Relaxed point defects in BaGe2O5 (Cmce)

Each is one defect in a periodic cell, named by the atoms that it adds and removes. Nearby atoms may have rearranged, and its site needn't be the most stable one. Unless it was free, the lattice is the bulk crystal's, which may come from another functional.

Ba in place of one O atom (Ba13Ge24O59, charge +1, atomic moments summing to 0.9 μB), loosely relaxed in r2SCAN:
96
Lattice="-8.319 -4.937 0 8.319 -4.937 0 0 0 14.3577" pbc="T T T"
Ba -0.01 -8.255 1.244
Ba -2.788 -3.315 1.229
Ba 2.766 -3.314 1.23
O -4.132 -5.816 1.338
O -1.443 -5.81 1.323
O 1.422 -5.811 1.323
O 4.112 -5.816 1.338
O -2.792 -8.19 1.433
O 2.771 -8.19 1.433
O -1.354 -0.874 1.431
O 1.334 -0.872 1.429
O -0.011 -3.249 1.458
Ge -0.011 -4.965 2.01
Ge -5.539 -4.944 2.051
Ge 5.519 -4.944 2.052
Ge -2.783 -6.619 2.603
Ge 2.763 -6.618 2.603
Ge -0.01 -1.696 2.719
O -2.786 -4.973 3.42
O 2.766 -4.973 3.42
O -0.01 -0.055 3.524
O -4.164 -7.376 3.581
O -1.395 -7.359 3.557
O 1.376 -7.359 3.558
O 4.144 -7.375 3.58
O -1.415 -2.476 3.599
O 1.395 -2.476 3.598
O -5.525 -4.976 3.786
O -0.01 -4.966 3.75
O 5.505 -4.976 3.786
Ge -0.01 -6.618 4.554
Ge -2.799 -1.716 4.579
Ge 2.78 -1.715 4.579
Ge -2.786 -4.987 5.167
Ge 2.766 -4.988 5.167
Ge -0.01 -0.055 5.278
O -0.01 -8.129 5.686
O -1.352 -5.837 5.833
O 1.333 -5.837 5.834
O -2.813 -3.297 5.763
O 2.793 -3.298 5.762
O -1.521 -0.983 5.799
O 1.501 -0.983 5.799
O -4.192 -5.863 5.858
O 4.171 -5.866 5.858
Ba -0.009 -3.375 5.982
Ba -5.544 -3.327 5.97
Ba 5.523 -3.327 5.971
Ge -0.011 -9.844 7.713
Ba -0.01 -6.584 8.297
Ba -2.819 -1.676 8.279
Ba 2.796 -1.674 8.281
O 1.435 -9.019 8.526
O -1.37 -4.136 8.514
O 1.349 -4.134 8.516
O 6.864 -4.084 8.533
O -0.012 -1.775 8.473
O -2.81 -6.635 8.615
O 2.789 -6.634 8.614
O -4.216 -4.095 8.579
O 4.195 -4.095 8.578
Ge -2.791 -4.959 9.266
Ge 2.77 -4.959 9.266
Ge -0.012 -3.359 9.662
Ge -2.819 -8.189 9.785
Ge 2.793 -8.189 9.784
O -0.014 -4.919 10.628
Ba -0.015 -0.361 10.646
O -1.441 -7.36 10.726
O 1.409 -7.361 10.72
O -5.662 -4.875 10.687
O 5.633 -4.874 10.688
O -1.38 -2.536 10.705
O 1.35 -2.537 10.713
O -4.168 -2.503 10.794
O 4.137 -2.502 10.789
O -2.792 -4.89 11.01
O 2.766 -4.89 11.01
Ge -0.014 -7.724 11.836
Ge -2.777 -3.203 11.783
Ge 2.752 -3.204 11.784
Ge -5.493 -4.871 12.447
Ge 5.468 -4.87 12.448
Ge -0.012 -4.69 12.354
O -2.781 -1.657 12.942
O 2.754 -1.658 12.942
O -0.013 -6.356 13.04
O 1.379 -9.05 13.12
O 6.916 -4.114 13.121
O -4.069 -4.006 13.081
O 4.044 -4.004 13.08
O -1.447 -3.909 13.051
O 1.424 -3.914 13.054
Ba -2.796 -6.531 13.302
Ba 2.77 -6.533 13.302
Ba -0.01 -1.612 13.664

Ba in place of one O atom (Ba13Ge24O59, charge -3, atomic moments summing to 0.8 μB), loosely relaxed in r2SCAN:
96
Lattice="-8.319 -4.937 0 8.319 -4.937 0 0 0 14.3577" pbc="T T T"
Ba -0.01 -8.268 1.062
O -1.601 -5.934 1.256
O 1.58 -5.933 1.256
O -4.183 -5.838 1.319
O 4.161 -5.836 1.319
Ba -2.785 -3.298 1.263
Ba 2.764 -3.298 1.263
O -5.493 -3.273 1.418
O 5.471 -3.273 1.419
Ge -0.01 -4.959 1.485
O -0.009 -3.053 1.501
O -1.344 -0.827 1.462
O 1.323 -0.827 1.463
Ge -5.542 -4.931 2.054
Ge 5.521 -4.931 2.055
Ge 2.775 -6.616 2.549
Ge -2.797 -6.617 2.55
Ge -0.011 -1.673 2.757
O -0.011 -5.031 3.325
O -2.835 -4.953 3.371
O 2.812 -4.953 3.371
O -1.446 -7.385 3.528
O 1.423 -7.385 3.526
O -4.175 -7.344 3.587
O 4.153 -7.344 3.587
O -0.012 -0.053 3.605
O -1.422 -2.451 3.664
O 1.4 -2.451 3.666
O -5.537 -4.948 3.792
O 5.514 -4.948 3.793
Ge -0.011 -6.555 4.329
Ge -2.807 -1.67 4.613
Ge 2.784 -1.67 4.614
Ge -2.816 -4.94 5.11
Ge 2.793 -4.94 5.11
Ge -0.011 -9.861 5.368
O -0.01 -8.001 5.604
O -1.323 -5.718 5.687
O 1.3 -5.719 5.687
O -4.19 -5.829 5.824
O 4.166 -5.831 5.825
O -2.835 -3.278 5.777
O 2.813 -3.279 5.778
Ba -0.012 -3.342 5.944
O -1.547 -0.971 5.854
O 1.525 -0.97 5.854
Ba -5.547 -3.295 5.968
Ba 5.525 -3.294 5.968
Ge -0.01 -9.858 7.818
Ba -0.012 -6.572 7.957
O -3.109 -6.783 8.324
O 3.083 -6.782 8.326
O -1.521 -8.907 8.448
O 1.498 -8.902 8.446
Ba -2.644 -1.84 8.371
Ba 2.618 -1.844 8.373
O -0.014 -2.264 8.583
O -4.117 -4.322 8.651
O 4.095 -4.324 8.652
O -1.353 -4.466 8.827
O 1.329 -4.467 8.827
Ge -2.774 -5.36 9.471
Ge 2.751 -5.359 9.472
Ge -5.379 -3.29 9.597
Ge 5.356 -3.289 9.597
Ge -0.012 -3.596 9.938
O -1.78 -6.871 10.287
O 1.757 -6.873 10.293
O -5.767 -4.729 10.703
O 5.743 -4.726 10.707
O -4.085 -2.483 10.702
O 4.061 -2.483 10.702
Ba -0.014 -0.24 10.738
O -1.348 -2.588 10.852
O 1.324 -2.589 10.852
O -3.015 -4.887 11.167
O 2.991 -4.886 11.168
Ge -0.01 -7.021 11.264
O -0.011 -5.008 11.263
Ge -2.788 -3.202 11.837
Ge 2.765 -3.201 11.838
Ge -5.485 -4.833 12.456
Ge 5.463 -4.832 12.459
O -5.476 -6.552 12.931
O 5.454 -6.552 12.931
O -0.009 -6.561 13.142
O -4.136 -3.9 13.139
O 4.115 -3.898 13.14
O -6.943 -4.186 13.151
O 6.921 -4.186 13.155
O -1.587 -3.832 13.209
O 1.564 -3.831 13.21
Ba -2.776 -6.561 13.251
Ba 2.755 -6.563 13.252
Ge -0.011 -4.744 13.274
Ba -0.01 -1.552 13.658

Ge in place of one O atom (Ba12Ge25O59, charge +2), loosely relaxed in r2SCAN:
96
Lattice="-8.319 -4.937 0 8.319 -4.937 0 0 0 14.3577" pbc="T T T"
Ba -0.002 -8.241 1.264
O -4.117 -5.8 1.344
O -1.433 -5.812 1.331
O 1.429 -5.812 1.332
O 4.113 -5.799 1.344
Ba -2.801 -3.308 1.26
Ba 2.796 -3.307 1.257
O -2.781 -8.184 1.446
O 2.776 -8.184 1.446
O -1.374 -0.869 1.447
O 1.368 -0.869 1.444
O -0.003 -3.267 1.525
Ge -0.002 -4.986 2.046
Ge -5.517 -4.934 2.077
Ge 5.512 -4.933 2.079
Ge -2.772 -6.615 2.618
Ge 2.768 -6.614 2.619
Ge -0.003 -1.685 2.725
O -2.772 -4.962 3.428
O 2.768 -4.962 3.427
O -0.002 -0.019 3.468
O -1.384 -7.363 3.586
O 1.38 -7.363 3.586
O -4.171 -7.35 3.583
O 4.168 -7.349 3.583
O -1.398 -2.435 3.646
O 1.394 -2.435 3.642
O -5.53 -4.953 3.813
O -0.002 -4.982 3.781
O 5.526 -4.952 3.815
Ge -0.002 -6.632 4.591
Ge -2.79 -1.68 4.609
Ge 2.786 -1.681 4.607
Ge -2.771 -4.966 5.174
Ge 2.767 -4.966 5.174
Ge -0.003 -0.027 5.209
O -0.002 -8.191 5.763
O -1.351 -5.841 5.847
O 1.347 -5.84 5.847
O -2.794 -3.265 5.765
O 2.79 -3.264 5.764
O -4.19 -5.837 5.861
O 4.186 -5.837 5.863
Ba -0.002 -3.343 5.947
O -1.441 -0.885 5.862
O 1.437 -0.885 5.86
Ba -5.552 -3.32 5.99
Ba 5.547 -3.321 5.991
Ba -5.519 -6.584 8.199
Ba -0.001 -6.614 8.237
Ba 5.517 -6.582 8.206
O -0.004 -1.822 8.241
O -1.467 -8.989 8.364
O 1.466 -8.987 8.359
O -1.393 -4.115 8.432
O 1.386 -4.117 8.429
O -4.217 -4.094 8.547
O 4.211 -4.088 8.544
O -2.766 -6.642 8.634
O 2.766 -6.641 8.635
Ge 0 -0.035 8.884
Ge -2.787 -4.948 9.215
Ge 2.783 -4.945 9.213
Ge -0.004 -3.352 9.475
Ge -2.767 -8.223 9.74
Ge 2.765 -8.225 9.738
O 0.001 -4.878 10.5
O -5.696 -4.918 10.612
O 5.682 -4.917 10.604
O -1.274 -2.419 10.603
O 1.298 -2.426 10.584
O -1.334 -7.529 10.72
O 1.33 -7.531 10.714
O -4.171 -2.506 10.755
O 4.173 -2.5 10.756
O -2.73 -4.83 10.956
O 2.731 -4.831 10.954
Ge 0.043 -0.985 11
Ge -2.787 -3.173 11.764
Ge 2.795 -3.176 11.766
Ge 0.001 -8.019 11.862
Ge 0 -4.774 12.236
Ge -5.577 -4.832 12.361
Ge 5.577 -4.835 12.351
O 0 -6.46 12.892
O 1.414 -3.916 12.949
O -2.718 -1.616 12.897
O 2.716 -1.616 12.9
O -1.311 -8.895 13.032
O 1.317 -8.88 13.041
O -4.132 -3.993 13.021
O 4.135 -3.993 13.019
O -1.415 -3.92 12.953
Ba -2.791 -6.476 13.281
Ba 2.792 -6.476 13.283
Ba -0.008 -1.656 13.8

Ge in place of one O atom (Ba12Ge25O59, charge +4), loosely relaxed in r2SCAN:
96
Lattice="-8.319 -4.937 0 8.319 -4.937 0 0 0 14.3577" pbc="T T T"
Ba -0.011 -8.232 1.197
Ba -2.813 -3.331 1.159
O -1.423 -5.811 1.338
O 1.423 -5.793 1.335
Ba 2.801 -3.306 1.259
O 2.739 -8.188 1.4
O -4.111 -5.804 1.354
O 4.13 -5.808 1.351
O -1.369 -0.931 1.442
O 1.35 -0.881 1.389
O -2.749 -8.201 1.476
O -0.036 -3.238 1.514
Ge -0.007 -4.958 2.049
Ge -5.537 -4.939 2.041
Ge 5.54 -4.953 2.089
Ge -2.739 -6.59 2.62
Ge 2.741 -6.611 2.57
Ge 0.012 -1.684 2.678
O -0.025 -9.854 3.395
O 2.842 -4.977 3.423
O -2.735 -4.924 3.425
O -4.188 -2.503 3.496
O -4.122 -7.345 3.589
O -1.352 -7.317 3.621
O 1.395 -7.34 3.593
O 1.412 -2.393 3.645
O 5.595 -5.017 3.848
O -5.558 -4.939 3.786
O 0.045 -4.92 3.787
O -1.296 -2.337 3.838
Ge -2.908 -1.787 4.493
Ge -5.472 -6.601 4.588
Ge 0.048 -6.564 4.595
Ge -8.078 -4.843 5.08
Ge -2.714 -4.945 5.17
Ge 2.823 -4.947 5.165
O 0.103 -8.125 5.765
O 4.271 -5.857 5.828
O -2.756 -3.224 5.767
O 2.84 -3.25 5.76
Ba -2.739 -8.211 5.925
O -6.763 -5.792 5.853
O -4.135 -5.803 5.851
O -1.285 -5.781 5.872
O 1.405 -5.785 5.866
Ba -5.482 -3.281 6.031
Ba 0.062 -3.31 5.972
O -0.935 -0.567 6.345
Ge -0.167 -9.76 7.856
O 1.359 -8.993 8.215
Ba -5.529 -6.569 8.233
Ba -0.031 -6.574 8.294
Ba 5.455 -6.569 8.299
O -1.572 -8.86 8.384
O -1.394 -4.065 8.535
O 1.296 -4.074 8.539
O 4.154 -4.071 8.537
O -4.258 -4.039 8.548
O -2.826 -6.6 8.648
O 2.739 -6.624 8.648
O -0.051 -1.466 8.747
Ge -2.843 -4.921 9.233
Ge 2.751 -4.924 9.234
Ge -0.049 -3.55 9.734
Ge -2.82 -8.193 9.762
Ge 2.768 -8.18 9.784
O -5.719 -4.935 10.531
O 5.633 -4.939 10.554
Ge 0.005 -0.98 10.582
O 1.282 -7.551 10.665
O -0.043 -5.058 10.661
O -1.289 -2.489 10.727
O 1.216 -2.496 10.717
O -1.412 -7.517 10.767
O -4.183 -2.51 10.787
O 4.104 -2.523 10.758
O -2.782 -4.856 10.971
O 2.686 -4.874 10.975
Ge -0.037 -8.093 11.808
Ge -2.824 -3.232 11.815
Ge 2.779 -3.243 11.812
Ge -5.576 -4.903 12.292
Ge 5.534 -4.905 12.307
Ge -0.019 -4.89 12.405
O 1.265 -9.022 12.922
O -2.752 -1.671 12.9
O 2.702 -1.665 12.883
O -1.3 -9.048 12.954
O -0.009 -6.601 12.965
O -4.173 -4.048 13.011
O -1.452 -4.003 13.025
O 1.405 -3.994 13.029
O 4.124 -4.046 13.013
Ba -2.813 -6.555 13.292
Ba 2.773 -6.539 13.309
Ba -0.014 -1.65 13.639

Ge in place of one O atom (Ba12Ge25O59, charge -2), loosely relaxed in r2SCAN:
96
Lattice="-8.319 -4.937 0 8.319 -4.937 0 0 0 14.3577" pbc="T T T"
Ba -0.002 -8.232 1.111
Ba -2.754 -3.29 1.186
Ba 2.748 -3.29 1.178
O -4.148 -5.793 1.321
O -1.437 -5.809 1.289
O 1.432 -5.808 1.289
O 4.142 -5.792 1.324
O -2.813 -8.174 1.436
O 2.812 -8.172 1.442
O -0.003 -3.254 1.48
O -1.304 -0.807 1.525
O 1.296 -0.811 1.523
Ge -0.002 -4.961 1.997
Ge -5.533 -4.918 2.083
Ge 5.526 -4.916 2.088
Ge -2.786 -6.618 2.584
Ge 2.783 -6.616 2.586
Ge -0.002 -1.584 2.858
O -2.772 -4.965 3.387
O 2.767 -4.964 3.388
O -1.393 -7.374 3.528
O 1.388 -7.374 3.526
O -4.183 -7.351 3.556
O 4.181 -7.347 3.561
O -1.413 -2.467 3.632
O 1.409 -2.47 3.629
O -0.004 -5.012 3.734
O -5.5 -4.961 3.817
O 5.497 -4.957 3.822
O -0.001 -0.096 3.886
Ge -0.002 -6.671 4.543
Ge -2.782 -1.696 4.627
Ge 2.781 -1.7 4.62
Ge -2.779 -4.987 5.139
Ge 2.778 -4.987 5.141
Ge 0.002 -0.083 5.724
O -0.001 -8.082 5.778
O -4.159 -5.879 5.843
O 4.16 -5.876 5.847
O -1.348 -5.832 5.798
O 1.346 -5.832 5.797
O -2.823 -3.313 5.751
O 2.823 -3.312 5.75
O -1.585 -1.023 5.933
O 1.587 -1.027 5.926
Ba -0.003 -3.386 5.997
Ba -5.535 -3.321 5.981
Ba 5.539 -3.326 5.994
Ba -0.005 -6.54 8.205
O 1.625 -8.778 8.339
O -0.016 -2.019 8.328
Ba 2.757 -1.651 8.323
Ge 0.016 -9.822 8.35
O -1.606 -8.821 8.371
Ba -2.748 -1.637 8.363
O -2.887 -6.598 8.545
O 2.905 -6.581 8.538
O -1.372 -4.185 8.465
O 1.351 -4.193 8.45
O -4.198 -4.066 8.578
O 4.181 -4.045 8.558
Ge -2.784 -4.957 9.219
Ge 2.775 -4.942 9.21
Ge -0.008 -3.313 9.63
Ge -2.778 -8.16 9.713
Ge 2.766 -8.13 9.698
O -1.475 -7.215 10.642
O 1.463 -7.187 10.624
O -0.007 -4.889 10.562
O -1.425 -2.567 10.647
O 1.451 -2.575 10.598
O -5.882 -4.813 10.688
O 5.775 -4.833 10.658
O -4.201 -2.529 10.8
O 4.188 -2.507 10.792
Ge 0.192 -0.339 10.78
O -2.859 -4.914 10.965
O 2.839 -4.911 10.957
Ge -0.004 -7.917 11.469
Ge -2.772 -3.239 11.738
Ge 2.776 -3.238 11.732
Ge -0.004 -4.822 12.296
Ge -5.538 -4.893 12.447
Ge 5.531 -4.895 12.408
O -0.001 -6.541 12.848
O -2.78 -1.698 12.911
O 2.769 -1.699 12.914
O -4.058 -4.059 13.037
O 4.055 -4.056 13.029
O -1.427 -3.998 13.004
O 1.415 -3.983 12.991
Ba -2.761 -6.578 13.184
Ba 2.759 -6.569 13.182
O -6.817 -4.096 13.33
O 6.833 -4.103 13.271
Ba -0.022 -1.614 13.604

Ge in place of one O atom (Ba12Ge25O59, charge +3, atomic moments summing to 0.9 μB), loosely relaxed in r2SCAN:
96
Lattice="-8.319 -4.937 0 8.319 -4.937 0 0 0 14.3577" pbc="T T T"
Ba -0.001 -8.231 1.243
O -4.12 -5.819 1.35
O -1.429 -5.815 1.344
O 1.426 -5.815 1.345
O 4.117 -5.818 1.349
Ba -2.795 -3.326 1.257
Ba 2.791 -3.326 1.259
O -2.765 -8.196 1.446
O 2.761 -8.195 1.444
O -1.36 -0.894 1.391
O 1.357 -0.891 1.389
O -0.003 -3.256 1.478
Ge -0.002 -4.969 2.041
Ge -5.537 -4.955 2.053
Ge 5.533 -4.955 2.054
Ge -2.767 -6.616 2.618
Ge 2.764 -6.617 2.618
Ge -0.002 -1.698 2.662
O -2.777 -4.964 3.432
O 2.778 -4.966 3.433
O -0.002 -0.016 3.405
O -4.156 -7.366 3.589
O 1.38 -7.351 3.606
O 4.156 -7.367 3.586
O -1.379 -7.35 3.603
O -1.384 -2.427 3.64
O 1.385 -2.426 3.634
O -5.552 -4.97 3.794
O 5.552 -4.971 3.796
O 0.001 -4.95 3.781
Ge 0 -6.597 4.59
Ge -2.801 -1.697 4.587
Ge 2.797 -1.695 4.586
Ge 0.001 -0.025 5.134
Ge -2.771 -4.963 5.176
Ge 2.771 -4.963 5.176
O 0.001 -8.194 5.751
O -2.778 -3.259 5.767
O 2.777 -3.259 5.767
O -4.199 -5.827 5.857
O -1.342 -5.817 5.864
O 1.343 -5.816 5.865
O 4.2 -5.83 5.856
Ba -5.528 -3.3 5.947
Ba 0 -3.338 5.934
Ba 5.528 -3.3 5.945
O -1.415 -0.886 5.869
O 1.421 -0.889 5.862
Ge -0.002 -9.691 7.875
Ba -5.496 -6.545 8.232
Ba 5.495 -6.544 8.236
Ba -0.001 -6.541 8.292
O -1.505 -8.878 8.394
O 1.503 -8.879 8.391
O -4.199 -4.026 8.536
O -1.35 -4.046 8.534
O 1.345 -4.046 8.535
O 4.196 -4.027 8.535
O -2.781 -6.581 8.652
O 2.78 -6.581 8.653
O 0.001 -1.465 8.765
Ge -2.805 -4.897 9.236
Ge 2.802 -4.897 9.235
Ge -0.003 -3.514 9.717
Ge -2.778 -8.177 9.762
Ge 2.774 -8.178 9.761
O -5.654 -4.924 10.559
O 5.648 -4.923 10.558
Ge 0.007 -0.971 10.599
O -0.002 -5.024 10.655
O -1.254 -2.469 10.733
O 1.252 -2.471 10.735
O -1.358 -7.505 10.754
O 1.354 -7.507 10.753
O -4.156 -2.506 10.78
O 4.152 -2.505 10.778
O -2.731 -4.84 10.977
O 2.726 -4.84 10.976
Ge -0.002 -8.075 11.826
Ge -2.811 -3.217 11.821
Ge 2.81 -3.218 11.821
Ge -5.554 -4.887 12.311
Ge 5.552 -4.887 12.31
Ge -0.001 -4.867 12.4
O -2.732 -1.652 12.904
O 2.729 -1.652 12.904
O -1.286 -9.02 12.958
O 1.284 -9.02 12.957
O -0.001 -6.576 12.974
O -4.148 -4.033 13.03
O -1.431 -3.983 13.032
O 1.43 -3.985 13.033
O 4.147 -4.032 13.029
Ba -2.791 -6.53 13.314
Ba 2.79 -6.531 13.314
Ba -0.001 -1.65 13.634

Ge in place of one O atom (Ba12Ge25O59, charge +1, atomic moments summing to 0.8 μB), loosely relaxed in r2SCAN:
96
Lattice="-8.319 -4.937 0 8.319 -4.937 0 0 0 14.3577" pbc="T T T"
Ba -0.002 -8.246 1.19
Ba -2.798 -3.315 1.214
Ba 2.793 -3.314 1.211
O -4.119 -5.806 1.344
O -1.434 -5.82 1.331
O 1.43 -5.82 1.331
O 4.115 -5.805 1.344
O -2.787 -8.191 1.458
O 2.783 -8.191 1.459
O -0.003 -3.276 1.528
O -1.37 -0.888 1.452
O 1.365 -0.888 1.45
Ge -0.002 -4.994 2.043
Ge -5.523 -4.944 2.078
Ge 5.518 -4.943 2.078
Ge -2.774 -6.621 2.616
Ge 2.77 -6.621 2.616
Ge -0.002 -1.691 2.724
O -2.774 -4.963 3.423
O 2.77 -4.963 3.424
O -0.002 -0.021 3.466
O -1.386 -7.364 3.588
O 1.382 -7.363 3.589
O -4.175 -7.35 3.587
O 4.172 -7.349 3.587
O -1.392 -2.438 3.659
O 1.389 -2.439 3.656
O -5.533 -4.953 3.816
O -0.002 -4.984 3.78
O 5.529 -4.953 3.817
Ge -0.002 -6.635 4.586
Ge -2.787 -1.68 4.612
Ge 2.783 -1.68 4.61
Ge -2.774 -4.965 5.17
Ge 2.769 -4.965 5.17
Ge -0.002 -0.026 5.206
O -0.002 -8.19 5.764
O -1.349 -5.834 5.845
O 1.345 -5.834 5.845
O -2.795 -3.265 5.768
O 2.791 -3.265 5.767
O -4.194 -5.833 5.863
O 4.19 -5.833 5.863
O -1.44 -0.88 5.869
O 1.437 -0.88 5.868
Ba -5.55 -3.311 6.008
Ba -0.002 -3.335 5.958
Ba 5.546 -3.312 6.009
Ba -5.523 -6.578 8.24
Ba 5.521 -6.575 8.248
O -0.003 -1.815 8.248
Ba -0.001 -6.6 8.272
O -1.46 -8.98 8.37
O 1.459 -8.977 8.367
O -1.38 -4.098 8.428
O 1.373 -4.101 8.425
O -4.231 -4.085 8.548
O 4.224 -4.079 8.546
O -2.793 -6.622 8.586
O 2.792 -6.622 8.586
Ge 0 -0.031 8.89
Ge -2.783 -4.936 9.193
Ge 2.779 -4.935 9.191
Ge -0.002 -3.316 9.521
Ge -2.775 -8.189 9.757
Ge 2.772 -8.189 9.755
O 0.001 -4.87 10.489
O -5.729 -4.883 10.644
O 5.716 -4.883 10.637
O -1.31 -2.424 10.604
O 1.328 -2.43 10.589
O -1.405 -7.402 10.7
O 1.406 -7.4 10.7
O -4.146 -2.496 10.745
O 4.149 -2.491 10.748
O -2.743 -4.841 10.931
O 2.744 -4.842 10.93
Ge 0.041 -0.873 11.031
Ge 0 -8.087 11.739
Ge -2.764 -3.186 11.748
Ge 2.77 -3.188 11.749
Ge 0 -4.823 12.229
Ge -5.552 -4.852 12.402
Ge 5.552 -4.854 12.394
O 0 -6.512 12.858
O -1.407 -3.953 12.945
O 1.405 -3.949 12.942
O -2.733 -1.649 12.904
O 2.732 -1.649 12.907
O -4.082 -4.012 13.012
O 4.084 -4.012 13.009
O -1.407 -8.933 13.151
O 1.411 -8.925 13.16
Ba -2.766 -6.511 13.222
Ba 2.767 -6.511 13.222
Ba -0.008 -1.7 13.788

Ge in place of one O atom (Ba12Ge25O59, charge -1, atomic moments summing to 0.7 μB), loosely relaxed in r2SCAN:
96
Lattice="-8.319 -4.937 0 8.319 -4.937 0 0 0 14.3577" pbc="T T T"
Ba 0.004 -8.234 1.2
Ba -2.761 -3.29 1.206
Ba 2.758 -3.29 1.196
O -4.137 -5.796 1.32
O -1.433 -5.802 1.299
O 1.433 -5.798 1.298
O 4.135 -5.792 1.323
O -2.795 -8.177 1.426
O 2.801 -8.175 1.435
O -0.002 -3.237 1.467
O -1.315 -0.816 1.476
O 1.311 -0.821 1.473
Ge -0.001 -4.949 2.001
Ge -5.529 -4.924 2.069
Ge 5.526 -4.922 2.076
Ge -2.777 -6.614 2.588
Ge 2.782 -6.611 2.589
Ge 0.002 -1.613 2.801
O -2.772 -4.967 3.397
O 2.772 -4.964 3.398
O -1.387 -7.367 3.537
O 1.39 -7.365 3.536
O -4.17 -7.359 3.555
O 4.178 -7.35 3.56
O -1.41 -2.464 3.611
O 1.414 -2.47 3.604
O -0.001 -4.999 3.738
O -5.501 -4.966 3.802
O 5.506 -4.96 3.809
O 0.004 -0.086 3.784
Ge 0.001 -6.655 4.555
Ge -2.779 -1.699 4.61
Ge 2.786 -1.707 4.597
Ge -2.773 -4.989 5.148
Ge 2.78 -4.988 5.149
Ge 0.007 -0.078 5.604
O -2.813 -3.308 5.749
O 2.821 -3.307 5.747
O 0.002 -8.102 5.761
O -4.161 -5.879 5.846
O 4.17 -5.873 5.85
O -1.343 -5.837 5.811
O 1.348 -5.834 5.812
O -1.56 -1.006 5.898
O 1.57 -1.016 5.885
Ba -0.003 -3.389 5.984
Ba -5.533 -3.32 5.975
Ba 5.55 -3.332 5.999
Ge -8.285 -4.924 8.227
Ba -0.004 -6.557 8.279
O -0.055 -2.032 8.299
Ba 2.782 -1.669 8.258
Ba -2.768 -1.645 8.338
O -1.567 -8.867 8.416
O 1.62 -8.775 8.351
O -1.392 -4.18 8.49
O 1.357 -4.146 8.486
O 4.188 -4.046 8.546
O -2.844 -6.617 8.597
O 2.864 -6.574 8.595
O -4.211 -4.083 8.601
Ge -2.797 -4.962 9.245
Ge 2.782 -4.918 9.221
Ge -0.043 -3.312 9.621
Ge -2.773 -8.187 9.739
Ge 2.752 -8.134 9.72
O -0.012 -4.883 10.569
O 5.668 -4.881 10.632
Ge 0.399 -0.409 10.621
O -1.456 -7.353 10.748
O 1.421 -7.318 10.722
O -5.866 -4.866 10.689
O -1.396 -2.512 10.684
O 1.356 -2.453 10.652
O -4.207 -2.538 10.816
O 4.145 -2.493 10.764
O -2.839 -4.9 10.992
O 2.763 -4.862 10.968
Ge -0.024 -8.074 11.665
Ge -2.761 -3.215 11.751
Ge 2.764 -3.197 11.752
Ge -0.006 -4.84 12.304
Ge 5.529 -4.876 12.38
Ge -5.535 -4.859 12.463
O -0.004 -6.549 12.892
O -2.77 -1.664 12.924
O 2.751 -1.662 12.935
O -1.423 -3.987 13.009
O 1.404 -3.958 12.99
O 4.079 -4.02 13.028
O -1.409 -8.988 13.131
O -4.071 -4.032 13.059
O 1.44 -8.968 13.243
Ba -2.762 -6.551 13.219
Ba 2.758 -6.533 13.207
Ba -0.033 -1.606 13.555
